Relaxed structures from a DFT study of Ni on Al's site in YAl3N4 (Cm)

They can include metastable forms and reference structures, such as a clean host or a free molecule. Learned potentials proposed many of the starting structures, and made any amorphous part.

A periodic cell (Al53N72NiY18, atomic moments summing to 2.6 μB), relaxed in r2SCAN:
144
Lattice="-6.4205 -3.2708 -10.0826 -5.9223 -11.4476 0.0128 -11.8446 6.5415 0.0256" pbc="T T T"
Y -18.257 -9.811 -10.056
Y -12.337 -8.171 -10.067
Y -18.259 -6.545 -10.055
Y -12.333 -4.899 -10.061
Y -12.33 -1.636 -10.062
N -12.188 -13.066 -8.747
N -12.196 -9.807 -8.721
N -18.118 -8.177 -8.703
N -12.19 -6.537 -8.718
N -18.116 -4.913 -8.703
N -12.181 -3.268 -8.709
N -18.115 -1.643 -8.709
N -12.193 0.003 -8.72
N -18.107 1.621 -8.733
N -15.451 -9.81 -8.6
N -21.368 -8.177 -8.597
N -9.522 -8.179 -8.611
N -15.444 -6.541 -8.595
N -21.364 -4.901 -8.6
N -9.516 -4.91 -8.612
N -15.444 -3.273 -8.597
N -9.522 -1.627 -8.616
N -15.439 -0.008 -8.608
Al -10.489 -9.811 -7.986
Al -16.412 -8.175 -7.967
Al -22.327 -6.535 -7.985
Al -10.484 -6.543 -7.981
Al -16.41 -4.909 -7.968
Al -10.472 -3.27 -7.976
Al -16.41 -1.639 -7.972
Al -10.489 0.006 -7.981
Al -16.402 1.629 -7.995
Al -7.741 -4.934 -7.651
Al -7.745 -1.605 -7.654
Al -13.682 -9.802 -7.617
Al -19.603 -8.177 -7.598
Al -13.674 -6.536 -7.61
Al -19.603 -4.911 -7.599
Al -13.673 -3.269 -7.611
Al -19.601 -1.644 -7.604
Al -13.675 0 -7.609
N -7.636 -3.269 -6.717
N -13.563 -11.438 -6.631
N -13.557 -8.171 -6.626
N -7.637 -6.551 -6.643
N -19.491 -6.544 -6.605
N -13.542 -4.9 -6.624
N -19.479 -3.275 -6.615
N -13.544 -1.637 -6.625
N -13.567 1.636 -6.619
N -5.131 -1.582 -6.169
N -11.057 -9.801 -6.117
N -16.982 -8.178 -6.101
N -11.05 -6.539 -6.114
N -16.977 -4.913 -6.1
N -11.018 -3.268 -6.099
N -16.975 -1.648 -6.102
N -11.056 0.004 -6.114
N -16.975 1.583 -6.142
Al -11.954 -11.427 -5.598
Al -11.943 -8.169 -5.601
Al -6.028 -6.563 -5.611
Al -17.872 -6.545 -5.584
Al -11.927 -4.899 -5.597
Al -17.865 -3.28 -5.589
Ni -6.031 -3.269 -5.627
Al -11.93 -1.638 -5.597
Al -11.95 1.636 -5.597
Y -9.13 -9.819 -5.029
Y -15.055 -8.178 -5.014
Y -9.128 -6.543 -5.024
Y -15.045 -4.904 -5.018
Y -9.064 -3.271 -5.032
Y -15.044 -1.628 -5.018
Y -3.24 -1.648 -5.041
Y -9.132 -0.003 -5.025
Y -15.082 1.65 -5.017
N -8.984 -11.46 -3.684
N -8.983 -8.182 -3.683
N -14.9 -6.54 -3.67
N -8.977 -4.903 -3.678
N -14.902 -3.267 -3.673
N -8.977 -1.641 -3.677
N -14.903 0.013 -3.675
N -8.977 1.632 -3.681
N -14.908 3.271 -3.654
N -12.235 -8.176 -3.559
N -6.314 -6.546 -3.571
N -12.233 -4.904 -3.558
N -12.235 -1.632 -3.558
N -6.312 0.001 -3.569
N -12.231 1.638 -3.556
N -18.155 -6.545 -3.543
N -18.161 -3.275 -3.548
N -6.313 -3.272 -3.462
Al -7.279 -8.181 -2.945
Al -13.195 -6.54 -2.932
Al -19.123 -4.913 -2.921
Al -7.275 -4.91 -2.926
Al -13.197 -3.269 -2.933
Al -7.274 -1.633 -2.925
Al -13.197 0.007 -2.933
Al -7.274 1.636 -2.941
Al -13.199 3.27 -2.929
Al -10.467 -8.176 -2.574
Al -16.385 -6.541 -2.565
Al -10.465 -4.9 -2.574
Al -16.387 -3.271 -2.567
Al -4.54 -3.271 -2.561
Al -10.465 -1.638 -2.574
Al -16.384 0.002 -2.563
Al -4.541 -0.001 -2.583
Al -10.463 1.635 -2.576
N -10.344 -9.811 -1.588
N -10.345 -6.539 -1.59
N -16.264 -4.906 -1.58
N -4.413 -4.916 -1.588
N -10.343 -3.269 -1.583
N -16.258 -1.636 -1.586
N -4.413 -1.629 -1.585
N -10.342 0.001 -1.588
N -10.333 3.271 -1.595
N -7.845 -8.176 -1.077
N -13.762 -6.542 -1.064
N -7.849 -4.912 -1.062
N -13.762 -3.272 -1.065
N -7.846 -1.63 -1.06
N -13.759 0 -1.064
N -1.919 0.002 -1.09
N -7.837 1.633 -1.073
N -13.765 3.269 -1.058
Al -8.729 -9.811 -0.564
Al -8.735 -6.543 -0.558
Al -14.651 -4.907 -0.556
Al -8.731 -3.27 -0.555
Al -14.648 -1.635 -0.556
Al -2.802 -1.634 -0.57
Al -8.732 0.002 -0.556
Al -8.723 3.268 -0.565
Al -14.649 1.631 -0.542
Y -5.912 -8.159 -0.004
Y -17.759 -4.906 0.032
Y -11.835 -0.009 0.026
Y -11.83 3.254 0.011

A periodic cell (Al53N72NiY18, charge +2, atomic moments summing to 2.6 μB), relaxed in r2SCAN:
144
Lattice="-6.4205 -3.2708 -10.0826 -5.9223 -11.4476 0.0128 -11.8446 6.5415 0.0256" pbc="T T T"
Y -12.317 -8.174 -10.062
Y -12.322 -4.9 -10.056
Y -6.413 -3.27 -10.057
Y -12.327 -1.634 -10.06
N -12.17 -13.068 -8.695
N -12.201 -9.819 -8.715
N -18.131 -8.176 -8.698
N -12.191 -6.541 -8.715
N -18.126 -4.916 -8.703
N -12.178 -3.267 -8.705
N -18.12 -1.636 -8.711
N -12.2 0.01 -8.717
N -18.088 1.619 -8.685
N -15.459 -9.804 -8.602
N -21.354 -8.177 -8.605
N -9.53 -8.184 -8.616
N -15.454 -6.54 -8.601
N -21.362 -4.904 -8.598
N -9.515 -4.912 -8.613
N -15.454 -3.271 -8.603
N -9.52 -1.623 -8.614
N -15.436 -0.006 -8.609
Al -10.489 -9.815 -7.983
Al -16.421 -8.171 -7.961
Al -22.269 -6.541 -8.027
Al -10.488 -6.55 -7.976
Al -16.414 -4.911 -7.964
Al -10.474 -3.268 -7.972
Al -16.406 -1.638 -7.972
Al -10.496 0.016 -7.978
Al -16.343 1.633 -8.039
Al -7.769 -4.952 -7.654
Al -7.775 -1.585 -7.655
Al -13.7 -9.794 -7.624
Al -19.598 -8.176 -7.581
Al -13.68 -6.535 -7.613
Al -19.603 -4.908 -7.593
Al -13.679 -3.272 -7.617
Al -19.616 -1.652 -7.615
Al -13.673 -0.004 -7.601
N -7.622 -3.27 -6.738
N -13.586 -11.432 -6.623
N -13.562 -8.171 -6.628
N -7.654 -6.557 -6.642
N -19.525 -6.538 -6.585
N -13.542 -4.899 -6.629
N -19.475 -3.271 -6.621
N -13.544 -1.644 -6.63
N -13.605 1.634 -6.6
N -5.215 -1.625 -6.211
N -17.057 1.626 -6.185
N -11.052 -9.814 -6.112
N -17.003 -8.174 -6.097
N -11.049 -6.545 -6.113
N -16.984 -4.914 -6.098
N -10.995 -3.269 -6.093
N -16.971 -1.636 -6.102
N -11.071 0.012 -6.116
Al -11.992 -11.39 -5.584
Al -11.946 -8.17 -5.598
Al -6.062 -6.6 -5.599
Al -17.886 -6.539 -5.568
Al -11.926 -4.898 -5.599
Al -17.861 -3.28 -5.586
Ni -6.039 -3.269 -5.617
Al -11.929 -1.644 -5.6
Al -11.968 1.641 -5.585
Y -9.115 -9.814 -5.024
Y -15.064 -8.173 -5.016
Y -9.14 -6.539 -5.013
Y -15.046 -4.908 -5.019
Y -9.037 -3.27 -5.036
Y -15.032 -1.637 -5.013
Y -3.295 -1.646 -5.043
Y -9.161 -0.001 -5.016
Y -15.137 1.652 -5.016
N -8.983 -11.47 -3.69
N -8.979 -8.177 -3.676
N -14.905 -6.54 -3.665
N -8.974 -4.889 -3.673
N -14.907 -3.274 -3.664
N -8.976 -1.651 -3.674
N -14.902 0.024 -3.685
N -8.977 1.635 -3.682
N -14.895 3.275 -3.673
N -12.232 -8.176 -3.562
N -6.311 -6.541 -3.582
N -12.231 -4.905 -3.562
N -12.237 -1.633 -3.565
N -6.309 -0.001 -3.581
N -12.228 1.64 -3.553
N -18.152 -6.541 -3.535
N -18.164 -3.273 -3.549
N -6.298 -3.269 -3.5
Al -7.273 -8.186 -2.937
Al -13.195 -6.542 -2.934
Al -19.116 -4.917 -2.919
Al -7.264 -4.917 -2.92
Al -13.196 -3.272 -2.933
Al -7.265 -1.621 -2.921
Al -13.192 0.013 -2.938
Al -7.271 1.645 -2.94
Al -13.185 3.273 -2.934
Al -10.471 -8.178 -2.575
Al -16.391 -6.537 -2.56
Al -10.478 -4.902 -2.582
Al -16.394 -3.273 -2.564
Al -4.517 -3.269 -2.552
Al -10.48 -1.639 -2.583
Al -16.375 -0.001 -2.56
Al -4.534 0.004 -2.578
Al -10.466 1.639 -2.579
N -10.337 -9.81 -1.589
N -10.331 -6.535 -1.6
N -16.275 -4.903 -1.559
N -4.404 -4.913 -1.599
N -10.324 -3.269 -1.603
N -16.253 -1.632 -1.584
N -4.407 -1.628 -1.593
N -10.33 -0.004 -1.605
N -10.333 3.27 -1.592
N -7.827 -8.174 -1.068
N -13.753 -6.542 -1.065
N -7.827 -4.909 -1.064
N -13.744 -3.271 -1.063
N -7.83 -1.631 -1.065
N -13.743 0.002 -1.066
N -1.906 0.004 -1.082
N -7.83 1.632 -1.076
N -13.755 3.272 -1.06
Al -8.723 -9.807 -0.566
Al -8.721 -6.539 -0.556
Al -14.636 -4.905 -0.571
Al -8.712 -3.27 -0.553
Al -14.631 -1.633 -0.565
Al -2.795 -1.633 -0.574
Al -8.719 0.001 -0.559
Al -8.714 3.267 -0.575
Al -14.636 1.63 -0.544
Y -5.895 -8.17 0.007
Y -11.825 -6.537 0.024
Y -11.813 -3.276 0.025
Y -11.814 -0.011 0.024
Y -11.823 3.263 0.017

A periodic cell (Al53N72NiY18, charge +4, atomic moments summing to 0.9 μB), relaxed in r2SCAN:
144
Lattice="-6.4205 -3.2708 -10.0826 -5.9223 -11.4476 0.0128 -11.8446 6.5415 0.0256" pbc="T T T"
Y -12.321 -1.612 -10.059
Y -18.244 -6.534 -10.045
Y -18.208 3.288 -9.961
N -12.19 -6.511 -8.756
N -12.152 -13 -8.744
N -12.196 -9.764 -8.725
N -18.144 -8.177 -8.694
N -21.303 -8.106 -8.683
N -18.112 -4.885 -8.705
N -12.157 -3.275 -8.733
N -18.121 -1.573 -8.725
N -15.358 -0.049 -8.662
N -12.218 0.047 -8.729
N -15.469 -9.802 -8.59
N -9.487 -8.164 -8.573
N -15.461 -6.539 -8.616
N -9.44 -4.918 -8.589
N -21.324 -4.836 -8.644
N -15.462 -3.254 -8.615
N -9.547 -1.592 -8.634
N -17.915 1.603 -8.535
Al -16.106 1.636 -8.422
Al -22.239 -6.436 -8.085
Al -10.498 -9.781 -7.976
Al -16.439 -8.175 -7.971
Al -10.501 -6.527 -7.999
Al -16.403 -4.911 -7.976
Al -10.461 -3.242 -7.973
Al -16.401 -1.63 -7.991
Al -10.528 0.044 -7.991
Al -7.797 -1.523 -7.719
Al -13.703 -9.762 -7.632
Al -19.583 -8.148 -7.559
Al -13.68 -6.517 -7.631
Al -19.589 -4.876 -7.603
Al -7.689 -4.932 -7.603
Al -13.673 -3.27 -7.645
Al -19.588 -1.647 -7.596
Al -13.652 -0.006 -7.584
N -7.675 -3.216 -6.85
N -13.557 -4.879 -6.655
N -13.548 -1.655 -6.653
N -13.585 -11.4 -6.636
N -13.601 -8.142 -6.632
N -19.531 -6.502 -6.592
N -19.451 -3.249 -6.592
N -13.783 1.644 -6.552
N -7.597 -6.539 -6.545
N -10.993 -12.833 -6.276
N -11.11 -6.516 -6.164
N -11.052 -9.745 -6.113
N -17.072 -8.198 -6.113
N -16.963 -4.942 -6.108
N -10.986 -3.253 -6.101
N -16.941 -1.682 -6.077
N -11.143 0.034 -6.143
Ni -5.997 -2.904 -6.036
Al -11.987 -11.319 -5.61
Al -11.986 -8.143 -5.619
Al -17.886 -6.54 -5.594
Al -11.949 -4.87 -5.629
Al -17.844 -3.364 -5.569
Al -11.936 -1.639 -5.62
Al -12.054 1.636 -5.58
Al -6.266 -7.02 -5.369
Y -9.023 -3.277 -5.076
Y -9.214 0.026 -5.077
Y -15.477 1.68 -5.067
Y -9.123 -9.844 -5.018
Y -15.124 -8.184 -5.035
Y -9.255 -6.563 -5.043
Y -15.026 -4.918 -5.022
Y -3.255 -1.659 -5.019
Y -14.975 -1.62 -4.999
N -6.027 -3.605 -4.467
N -14.916 0.136 -3.752
N -14.762 3.16 -3.759
N -8.938 -11.491 -3.665
N -8.961 -8.181 -3.69
N -14.909 -6.565 -3.676
N -9.012 -4.927 -3.702
N -14.903 -3.273 -3.679
N -9.003 -1.629 -3.727
N -8.952 1.626 -3.7
N -12.209 -8.169 -3.573
N -12.242 -4.907 -3.589
N -12.266 -1.617 -3.599
N -6.283 -0.007 -3.567
N -12.149 1.616 -3.559
N -6.304 -6.594 -3.505
N -18.116 -6.548 -3.544
N -18.151 -3.291 -3.539
N -6.559 -3.346 -3.41
Al -13.196 -6.551 -2.966
Al -13.185 -3.267 -2.958
Al -13.184 0.049 -2.974
Al -7.256 1.671 -2.962
Al -13.036 3.233 -3.041
Al -7.312 -8.284 -2.878
Al -19.079 -4.94 -2.889
Al -7.431 -1.391 -2.856
Al -7.472 -5.194 -2.801
Al -10.463 -8.185 -2.57
Al -16.369 -6.541 -2.552
Al -10.511 -4.905 -2.582
Al -16.378 -3.272 -2.569
Al -10.499 -1.649 -2.6
Al -4.499 -0.007 -2.571
Al -10.425 1.608 -2.572
Al -16.294 0.002 -2.516
Al -3.714 -3.297 -2.15
N -10.318 -9.827 -1.588
N -10.351 -6.55 -1.59
N -16.29 -4.899 -1.559
N -10.347 -3.274 -1.609
N -16.21 -1.63 -1.602
N -4.309 -1.63 -1.57
N -10.315 -0.025 -1.605
N -10.386 3.25 -1.557
N -4.322 -4.943 -1.53
N -13.797 -6.549 -1.098
N -13.725 -3.262 -1.101
N -7.856 -1.624 -1.052
N -13.707 -0.013 -1.091
N -7.821 1.617 -1.103
N -13.87 3.262 -1.119
N -7.843 -8.176 -1.045
N -7.887 -4.952 -1.018
N -1.844 0.024 -1.035
Al -14.618 -4.87 -0.657
Al -14.599 -1.636 -0.58
Al -8.712 3.23 -0.635
Al -8.719 -9.801 -0.538
Al -8.78 -6.572 -0.49
Al -8.757 -3.272 -0.546
Al -2.764 -1.525 -0.465
Al -8.734 0.013 -0.535
Al -14.599 1.517 -0.418
Y -5.878 -8.112 -0.026
Y -11.877 -6.515 0.005
Y -5.918 -4.872 -0.008
Y -5.894 -1.617 -0.028
Y -11.781 0.013 0.02
Y -11.909 3.321 0.024

A periodic cell (Al26N36NiY9, charge -1, atomic moments summing to 1.8 μB), relaxed in r2SCAN:
72
Lattice="0 -9.8123 0 9.1326 0 5.0285 -8.6343 -4.9061 5.0669" pbc="T T T"
N 0.144 -8.138 1.294
N 0.135 -4.898 1.324
N 0.144 -1.658 1.291
Al 1.843 -8.143 2.057
Al 1.844 -4.896 2.062
Al 1.842 -1.647 2.055
Al -1.335 -8.157 2.413
Al -1.349 -4.896 2.433
Al -1.338 -1.631 2.409
N -1.272 -9.802 3.305
N 4.687 -8.165 3.415
N -1.236 -6.527 3.42
N 4.696 -4.893 3.418
N -1.234 -3.263 3.418
N 4.69 -1.621 3.41
N 1.318 -8.057 3.88
N 1.267 -4.893 3.931
N 1.319 -1.726 3.878
N -4.592 -9.801 3.971
N -4.634 -6.522 3.952
N 7.165 -6.543 3.96
N -4.632 -3.265 3.951
N 7.166 -3.246 3.961
Ni 0.409 -9.802 4.447
Al 0.391 -6.523 4.433
Al 0.393 -3.264 4.43
Al -5.501 -11.431 4.478
Al -5.5 -8.171 4.479
Al 6.291 -8.17 4.46
Al -5.526 -4.894 4.471
Al 6.296 -4.895 4.457
Al 6.292 -1.619 4.457
Y -2.711 -13.068 5.041
Y 3.176 -11.429 5.019
Y -2.631 -9.801 5.017
Y 3.17 -8.18 5.018
Y -2.713 -6.533 5.043
Y 3.186 -4.896 5.012
N -2.573 -11.432 6.386
N 3.347 -9.802 6.397
N -2.571 -8.168 6.387
N 3.346 -6.531 6.361
N -2.578 -4.893 6.389
N 3.347 -3.265 6.362
N -5.808 -11.424 6.493
N -5.808 -8.18 6.493
N 6.008 -8.155 6.477
N 0.092 -6.532 6.514
N -5.832 -4.894 6.5
N 6.012 -4.893 6.487
N 0.093 -3.257 6.514
N 6.01 -1.632 6.475
N 0.075 -9.801 6.74
Al 5.062 -9.799 7.115
Al 5.05 -6.531 7.106
Al -0.873 -4.894 7.137
Al 5.05 -3.256 7.106
Al -0.882 -11.431 7.167
Al -0.879 -8.171 7.168
Al -4.058 -11.429 7.492
Al 1.863 -9.802 7.512
Al -4.059 -8.171 7.49
Al 1.879 -6.532 7.488
Al -4.069 -4.892 7.493
Al 1.879 -3.262 7.487
N 2.032 -11.45 8.482
N 2.033 -8.155 8.483
N 1.994 -4.897 8.472
N -1.444 -14.706 9.006
Y 0.494 -11.422 10.046
Y 0.495 -8.189 10.046
Y 0.49 -14.708 10.087

A periodic cell (Al26N36NiY9, charge -1, atomic moments summing to 1.8 μB), relaxed in r2SCAN:
72
Lattice="0 -9.8123 0 9.1326 0 5.0285 -8.6343 -4.9061 5.0669" pbc="T T T"
Y -0.037 -9.828 0.046
Y -0.036 -3.231 0.037
N 0.189 -8.146 1.314
N 0.394 -1.631 1.338
N 0.182 -4.881 1.357
Al 1.899 -8.143 2.06
Al 1.897 -4.905 2.082
Al 2.097 -1.649 2.055
Al -1.279 -8.169 2.449
Al -1.298 -4.877 2.471
Al -0.435 -1.602 2.938
N 4.631 -1.642 3.326
N -1.095 -9.764 3.417
N 4.742 -8.176 3.419
N -1.193 -6.523 3.434
N 4.751 -4.927 3.418
N -1.068 -3.286 3.516
N -4.587 -9.819 3.944
N 1.39 -8.031 3.884
N -4.622 -3.27 3.927
N 1.269 -1.743 3.914
N 7.202 -6.561 3.976
N -4.609 -6.541 3.989
N 1.346 -4.935 3.971
N 7.165 -3.244 3.96
Al 6.22 -1.634 4.445
Al -5.481 -11.443 4.477
Al -5.488 -8.198 4.493
Al 6.327 -8.189 4.476
Al 0.431 -6.532 4.455
Al -5.506 -4.899 4.485
Al 6.336 -4.905 4.469
Al 0.494 -3.378 4.617
Ni 0.53 -9.652 4.702
Y -2.604 -9.835 4.981
Y 3.239 -8.155 5.031
Y 3.263 -4.955 5.037
Y -2.679 -3.274 4.993
Y -8.61 -11.414 5.053
Y 3.233 -11.432 5.082
Y -2.676 -6.557 5.063
N 5.637 -1.63 6.254
N -2.539 -11.466 6.366
N 3.259 -9.758 6.403
N -2.526 -8.219 6.372
N 3.372 -6.552 6.436
N -2.529 -4.891 6.372
N 3.261 -3.328 6.369
N -5.77 -11.431 6.496
N -5.722 -8.226 6.506
N 6.038 -8.182 6.505
N 0.119 -6.558 6.535
N -5.734 -4.861 6.504
N 6.038 -4.887 6.512
N 0.117 -3.297 6.584
N 0.082 -9.837 6.766
Al 5.018 -9.837 7.076
Al 5.004 -3.235 7.064
Al -0.868 -11.458 7.184
Al -0.861 -8.198 7.186
Al 5.087 -6.546 7.151
Al -0.855 -4.926 7.165
Al -4.012 -11.454 7.485
Al -4.003 -8.219 7.481
Al 1.889 -6.558 7.54
Al -4.011 -4.882 7.481
Al 1.865 -3.299 7.546
Al 1.848 -9.809 7.564
N 2.042 -11.47 8.511
N 1.984 -4.926 8.543
N 2.003 -8.177 8.562
N -1.455 -4.931 9.011

A periodic cell (Al26N36NiY9, charge +4, net moment 1 μB), relaxed in HSE06:
72
Lattice="0 -9.8123 0 9.1326 0 5.0285 -8.6343 -4.9061 5.0669" pbc="T T T"
Y 0.027 -3.175 0.019
Y -0.023 -9.852 0.116
N 0.188 -8.16 1.347
N 0.149 -4.843 1.283
N 0.377 -1.624 1.652
Al 2.188 -1.6 1.677
Al 1.973 -8.085 1.978
Al 1.862 -4.878 2.03
Al -1.433 -8.088 2.325
Al -1.358 -4.909 2.385
Al -1.334 -1.708 2.484
N -1.48 -9.781 3.197
N 4.725 -8.165 3.394
N -1.187 -6.524 3.384
N 4.738 -4.918 3.396
N -1.227 -3.317 3.522
N 4.526 -1.649 3.487
Ni 0.369 -9.488 3.665
N -4.732 -9.828 3.849
N 1.482 -8.014 3.818
N -4.584 -6.521 3.944
N 1.321 -4.906 3.93
N -4.655 -3.295 3.858
N 7.19 -0.056 3.997
Al 0.437 -6.578 4.387
Al -5.512 -4.905 4.377
Al 6.331 -4.921 4.438
Al -5.493 -11.547 4.517
Al 6.304 -8.202 4.463
Al -5.45 -8.111 4.479
Al 6.218 -1.659 4.5
Al 0.14 -3.738 4.675
Y 2.83 -11.43 4.986
Y -2.765 -9.815 4.985
Y -2.657 -6.53 5.013
Y 3.264 -4.921 5.014
Y 3.289 -8.199 5.059
Y -2.828 -3.328 5.052
N 0.429 -10.248 5.436
N -2.558 -11.458 6.328
N 3.536 -9.953 6.267
N 3.314 -3.201 6.275
N -0.086 -9.926 6.433
N -5.715 -8.197 6.448
N -2.575 -8.186 6.355
N 5.996 -8.138 6.412
N 3.341 -6.538 6.386
N -2.511 -4.94 6.419
N 6.015 -4.903 6.448
N -5.689 -4.835 6.41
N -5.758 -11.397 6.451
N 0.111 -6.582 6.502
N 6.135 -1.726 6.469
N 0.11 -3.356 6.553
Al 5.272 -9.868 7.014
Al 5.044 -3.258 7.029
Al 5.054 -6.522 7.09
Al -1.028 -11.771 7.239
Al -0.999 -7.973 7.214
Al -0.857 -4.995 7.227
Al -4.023 -11.436 7.495
Al -4.018 -8.191 7.524
Al 1.879 -6.571 7.492
Al -3.991 -4.907 7.535
Al 1.942 -3.307 7.53
Al 2.684 -9.851 7.866
N 2.063 -11.484 8.489
N 2.054 -8.206 8.511
N 1.936 -4.942 8.523
N -1.417 -11.498 9.022
N -1.43 -8.158 9.021
Y 0.544 -11.424 10.052

A periodic cell (Al26N36NiY9, charge +3), relaxed in HSE06:
72
Lattice="0 -9.8123 0 9.1326 0 5.0285 -8.6343 -4.9061 5.0669" pbc="T T T"
Y -0.033 -9.844 0.053
N 0.179 -8.136 1.254
N 0.149 -4.854 1.279
N 0.352 -1.669 1.492
Al 2.144 -1.615 1.64
Al 1.906 -8.123 1.976
Al 1.855 -4.893 2.031
Al -1.35 -8.098 2.332
Al -1.349 -4.898 2.379
Al -1.261 -1.689 2.457
N -1.353 -9.783 3.214
N 4.692 -8.179 3.419
N -1.19 -6.508 3.38
N 4.72 -4.928 3.397
N -1.188 -3.296 3.505
N 4.508 -1.654 3.497
N 1.426 -8.002 3.805
N -4.694 -9.839 3.87
N -4.579 -6.527 3.94
N 1.327 -4.901 3.937
N -4.641 -3.302 3.868
N 7.165 -0.06 3.977
Ni 0.32 -9.471 4.085
Al 0.417 -6.563 4.396
Al -5.504 -4.912 4.374
Al 6.312 -4.926 4.437
Al -5.476 -11.554 4.546
Al 6.291 -8.203 4.461
Al -5.424 -8.126 4.492
Al 6.209 -1.667 4.495
Al 0.162 -3.711 4.675
Y 2.791 -11.4 5.001
Y -2.689 -9.827 4.979
Y 3.22 -8.223 5.047
Y -2.658 -6.545 5.015
Y 3.267 -4.918 5.023
Y -2.799 -3.337 5.033
N 0.49 -10.163 5.594
N -2.607 -11.485 6.322
N 3.572 -9.959 6.275
N 3.316 -3.186 6.272
N -2.599 -8.192 6.353
N 6.043 -8.153 6.436
N 3.361 -6.564 6.367
N -5.718 -4.852 6.409
N -2.541 -4.946 6.413
N -5.785 -11.422 6.476
N -5.723 -8.205 6.457
N 0.102 -6.593 6.5
N 6.008 -4.899 6.453
N 6.159 -1.714 6.481
N -0.13 -9.915 6.632
N 0.095 -3.339 6.55
Al 5.29 -9.867 7.011
Al 5.048 -3.24 7.032
Al 5.074 -6.545 7.086
Al -1.021 -11.668 7.209
Al -0.978 -8.069 7.185
Al -0.881 -4.999 7.21
Al -4.052 -11.457 7.496
Al -4.031 -8.195 7.527
Al 1.897 -6.581 7.48
Al -4.017 -4.916 7.538
Al 1.943 -3.303 7.525
Al 2.706 -9.86 7.867
N 2.099 -11.494 8.498
N 2.097 -8.207 8.505
N 1.958 -4.947 8.492
N -1.451 -11.496 9.013
N -1.461 -8.167 9.007
Y 0.525 -11.404 10.007
Y 0.513 -8.127 10.053

A periodic cell (Al26N36NiY9, charge +2, net moment 3 μB), relaxed in HSE06:
72
Lattice="0 -9.8123 0 9.1326 0 5.0285 -8.6343 -4.9061 5.0669" pbc="T T T"
Y -0.015 -9.816 0.061
N 0.134 -4.906 1.333
N 0.195 -8.158 1.407
N 0.195 -1.655 1.409
Al 1.962 -8.175 1.998
Al 1.962 -1.638 1.999
Al 1.853 -4.907 2.077
Al -1.364 -8.079 2.403
Al -1.367 -4.906 2.434
Al -1.364 -1.733 2.404
N -1.156 -9.813 3.275
N 4.727 -4.906 3.435
N 4.668 -8.165 3.452
N -1.245 -6.525 3.461
N -1.245 -3.288 3.46
N 4.67 -1.647 3.454
N 1.2 -8.175 3.867
N 1.198 -1.636 3.868
N -4.54 -9.812 3.974
N -4.638 -6.536 3.951
N 1.294 -4.905 3.958
N -4.638 -3.277 3.952
Al -5.521 -4.907 4.444
Al -5.481 -11.434 4.463
Ni 0.404 -9.81 4.518
Al -5.482 -8.191 4.464
Al 6.305 -8.173 4.459
Al 0.345 -6.473 4.495
Al 6.339 -4.908 4.458
Al 0.344 -3.34 4.496
Al 6.309 -1.641 4.459
Y 3.13 -11.439 5.032
Y -2.572 -9.813 5.023
Y 3.132 -8.186 5.032
Y 3.238 -4.909 5.04
Y -2.744 -13.09 5.074
Y -8.599 -11.445 5.059
Y -8.6 -8.176 5.058
Y -2.745 -6.536 5.075
N -2.554 -11.419 6.385
N 3.384 -9.813 6.365
N -2.556 -8.208 6.386
N 3.345 -6.566 6.36
N -2.551 -4.907 6.419
N 3.347 -3.249 6.358
N -5.792 -11.439 6.512
N -5.794 -8.186 6.514
N 6.047 -8.164 6.501
N 0.113 -6.546 6.5
N -5.775 -4.906 6.504
N 6.008 -4.906 6.491
N 0.113 -3.27 6.502
N 6.047 -1.649 6.501
N 0.134 -9.814 6.585
Al 5.085 -9.812 7.113
Al 5.049 -6.543 7.117
Al 5.049 -3.269 7.118
Al -0.848 -11.459 7.156
Al -0.849 -8.168 7.157
Al -0.848 -4.908 7.162
Al -4.028 -11.426 7.513
Al 1.908 -9.813 7.515
Al -4.029 -8.198 7.513
Al 1.891 -6.543 7.508
Al -4.015 -4.906 7.536
Al 1.892 -3.27 7.506
N 2.026 -11.442 8.493
N 2.027 -8.184 8.493
N 1.961 -4.906 8.51
N -1.405 -11.462 9.022
N -1.406 -8.165 9.023
N -1.423 -4.905 9.033

A periodic cell (Al26N36NiY9, charge +1, net moment 4 μB), relaxed in HSE06:
72
Lattice="0 -9.8123 0 9.1326 0 5.0285 -8.6343 -4.9061 5.0669" pbc="T T T"
Y -0.001 -9.812 0.033
N 0.153 -4.908 1.333
N 0.19 -8.169 1.38
N 0.189 -1.643 1.38
Al 1.941 -8.172 2.006
Al 1.941 -1.639 2.005
Al 1.868 -4.906 2.072
Al -1.339 -8.154 2.448
Al -1.345 -4.909 2.433
Al -1.34 -1.663 2.447
N -1.245 -9.815 3.385
N -1.219 -6.533 3.445
N 4.722 -4.909 3.428
N -1.219 -3.285 3.444
N 4.675 -8.178 3.458
N 4.673 -1.641 3.458
N 1.226 -8.165 3.861
N 1.307 -4.904 3.95
N 1.227 -1.644 3.861
N -4.6 -9.81 3.962
N -4.629 -6.536 3.951
N -4.629 -3.272 3.951
Al -5.513 -4.904 4.449
Al -5.496 -11.44 4.466
Ni 0.372 -9.81 4.468
Al -5.497 -8.181 4.465
Al 6.31 -8.174 4.466
Al 0.368 -6.487 4.482
Al 6.332 -4.905 4.454
Al 0.368 -3.324 4.481
Al 6.309 -1.637 4.466
Y 3.142 -11.433 5.034
Y 3.143 -8.191 5.033
Y 3.242 -4.906 5.041
Y -2.716 -13.084 5.059
Y -8.619 -11.453 5.061
Y -2.677 -9.814 5.063
Y -8.617 -8.175 5.064
Y -2.716 -6.543 5.06
N -2.553 -11.456 6.4
N 3.376 -9.812 6.372
N -2.553 -8.172 6.401
N 3.353 -6.563 6.364
N -2.554 -4.907 6.408
N 3.353 -3.25 6.365
N -5.786 -11.44 6.511
N -5.787 -8.184 6.51
N 6.045 -8.172 6.498
N 0.118 -6.541 6.501
N -5.775 -4.906 6.501
N 6.02 -4.905 6.491
N 0.119 -3.271 6.501
N 6.044 -1.639 6.498
N 0.125 -9.812 6.597
Al 5.086 -9.812 7.12
Al 5.063 -6.548 7.113
Al 5.063 -3.263 7.113
Al -0.849 -11.451 7.151
Al -0.85 -8.173 7.151
Al -0.851 -4.906 7.153
Al -4.025 -11.446 7.517
Al 1.895 -9.815 7.515
Al -4.026 -8.185 7.517
Al 1.889 -6.545 7.503
Al -4.018 -4.909 7.531
Al 1.889 -3.273 7.503
N 2.016 -11.451 8.493
N 2.015 -8.178 8.493
N 1.98 -4.909 8.496
N -1.419 -11.457 9.019
N -1.417 -8.164 9.02
N -1.423 -4.905 9.025
